Relaxed structures from a DFT study of cyclo[CCCH2CH2CHCHCH2CH] adsorbed on Ru(0001)

They can include metastable forms and reference structures, such as a clean host or a free molecule. Learned potentials proposed many of the starting structures, and made any amorphous part.

A slab (C8H9Ru64), relaxed in rev-vdW-DF2 with the first 32 atoms held:
81
Lattice="10.8425 0 0 -5.4212 9.3898 0 0 0 25" pbc="T T F"
Ru 0 1.565 6
Ru 2.711 1.565 6
Ru 5.421 1.565 6
Ru 8.132 1.565 6
Ru -1.355 3.912 6
Ru 1.355 3.912 6
Ru 4.066 3.912 6
Ru 6.777 3.912 6
Ru -2.711 6.26 6
Ru 0 6.26 6
Ru 2.711 6.26 6
Ru 5.421 6.26 6
Ru -4.066 8.607 6
Ru -1.355 8.607 6
Ru 1.355 8.607 6
Ru 4.066 8.607 6
Ru 1.355 0.783 8.138
Ru 4.066 0.783 8.138
Ru 6.777 0.783 8.138
Ru 9.487 0.783 8.138
Ru 0 3.13 8.138
Ru 2.711 3.13 8.138
Ru 5.421 3.13 8.138
Ru 8.132 3.13 8.138
Ru -1.355 5.477 8.138
Ru 1.355 5.477 8.138
Ru 4.066 5.477 8.138
Ru 6.777 5.477 8.138
Ru -2.711 7.825 8.138
Ru 0 7.825 8.138
Ru 2.711 7.825 8.138
Ru 5.421 7.825 8.138
Ru -4.049 8.601 10.228
Ru 4.065 8.614 10.242
Ru 0.009 1.549 10.264
Ru 2.722 1.563 10.261
Ru 5.432 1.57 10.276
Ru 8.139 1.568 10.258
Ru -1.352 3.906 10.275
Ru 1.362 3.905 10.267
Ru 4.075 3.911 10.275
Ru 6.782 3.912 10.255
Ru -2.71 6.256 10.277
Ru 0.007 6.258 10.265
Ru 2.712 6.252 10.267
Ru 5.434 6.268 10.282
Ru -1.339 8.61 10.274
Ru 1.357 8.603 10.274
Ru 4.12 0.808 12.325
Ru 6.758 0.792 12.323
Ru 0.005 3.13 12.326
Ru 2.712 3.132 12.326
Ru 5.439 3.145 12.326
Ru 8.13 3.157 12.322
Ru 1.343 5.449 12.324
Ru 4.035 5.408 12.327
Ru -1.331 5.458 12.34
Ru -0.014 7.826 12.333
Ru 2.712 7.805 12.341
Ru 1.361 0.801 12.368
Ru 9.488 0.801 12.392
Ru 6.782 5.533 12.414
Ru -2.585 7.782 12.405
Ru 5.298 7.794 12.446
C -3.941 8.511 13.759
C 6.661 7.093 13.916
H 2.95 7.796 14.22
C 4.097 8.027 14.255
C 9.622 0.113 14.474
C 1.321 0.344 14.497
H 8.7 0.536 14.911
H 2.215 0.73 15.003
H 4.101 6.012 14.994
C 0.009 0.634 15.199
H -0.087 1.724 15.336
C 6.126 6.714 15.293
C 4.596 6.963 15.27
H 6.326 5.66 15.534
H -4.221 7.333 16.059
H 0.043 0.199 16.225
H 4.239 7.221 16.286

A slab (C8H9Ru64), relaxed in rev-vdW-DF2 with the first 32 atoms held:
81
Lattice="10.8425 0 0 -5.4212 9.3898 0 0 0 25" pbc="T T F"
Ru 0 1.565 6
Ru 2.711 1.565 6
Ru 5.421 1.565 6
Ru 8.132 1.565 6
Ru -1.355 3.912 6
Ru 1.355 3.912 6
Ru 4.066 3.912 6
Ru 6.777 3.912 6
Ru -2.711 6.26 6
Ru 0 6.26 6
Ru 2.711 6.26 6
Ru 5.421 6.26 6
Ru -4.066 8.607 6
Ru -1.355 8.607 6
Ru 1.355 8.607 6
Ru 4.066 8.607 6
Ru 1.355 0.783 8.138
Ru 4.066 0.783 8.138
Ru 6.777 0.783 8.138
Ru 9.487 0.783 8.138
Ru 0 3.13 8.138
Ru 2.711 3.13 8.138
Ru 5.421 3.13 8.138
Ru 8.132 3.13 8.138
Ru -1.355 5.477 8.138
Ru 1.355 5.477 8.138
Ru 4.066 5.477 8.138
Ru 6.777 5.477 8.138
Ru -2.711 7.825 8.138
Ru 0 7.825 8.138
Ru 2.711 7.825 8.138
Ru 5.421 7.825 8.138
Ru 0.016 1.559 10.228
Ru 8.13 1.572 10.242
Ru 2.726 1.568 10.274
Ru 5.423 1.561 10.273
Ru -1.346 3.896 10.264
Ru 1.367 3.91 10.261
Ru 4.077 3.918 10.276
Ru 6.784 3.916 10.258
Ru -2.708 6.253 10.275
Ru 0.006 6.253 10.267
Ru 2.72 6.258 10.275
Ru 5.426 6.259 10.255
Ru -4.065 8.604 10.277
Ru -1.349 8.606 10.265
Ru 1.357 8.6 10.267
Ru 4.078 8.615 10.282
Ru 4.052 0.784 12.333
Ru 6.777 0.763 12.341
Ru 5.402 3.14 12.323
Ru 2.764 3.155 12.325
Ru -1.35 5.478 12.327
Ru 1.356 5.479 12.326
Ru 4.084 5.493 12.326
Ru 6.775 5.505 12.322
Ru -2.686 7.806 12.34
Ru -0.012 7.796 12.324
Ru 2.679 7.755 12.327
Ru 1.481 0.739 12.404
Ru 9.363 0.752 12.446
Ru 0.006 3.148 12.368
Ru 8.133 3.15 12.393
Ru 5.425 7.881 12.414
C 0.124 1.466 13.758
C 10.725 0.048 13.918
H 7.012 0.753 14.22
C 8.16 0.983 14.255
C 8.265 2.459 14.475
C -0.036 2.689 14.496
H 7.343 2.882 14.91
H 0.858 3.072 15.004
H 2.747 8.355 14.985
C -1.347 2.979 15.2
H -1.443 4.069 15.337
C 4.767 9.064 15.295
C 3.238 9.306 15.268
H 4.971 8.012 15.544
H -0.163 0.3 16.059
H -1.313 2.543 16.226
H 8.296 0.17 16.282
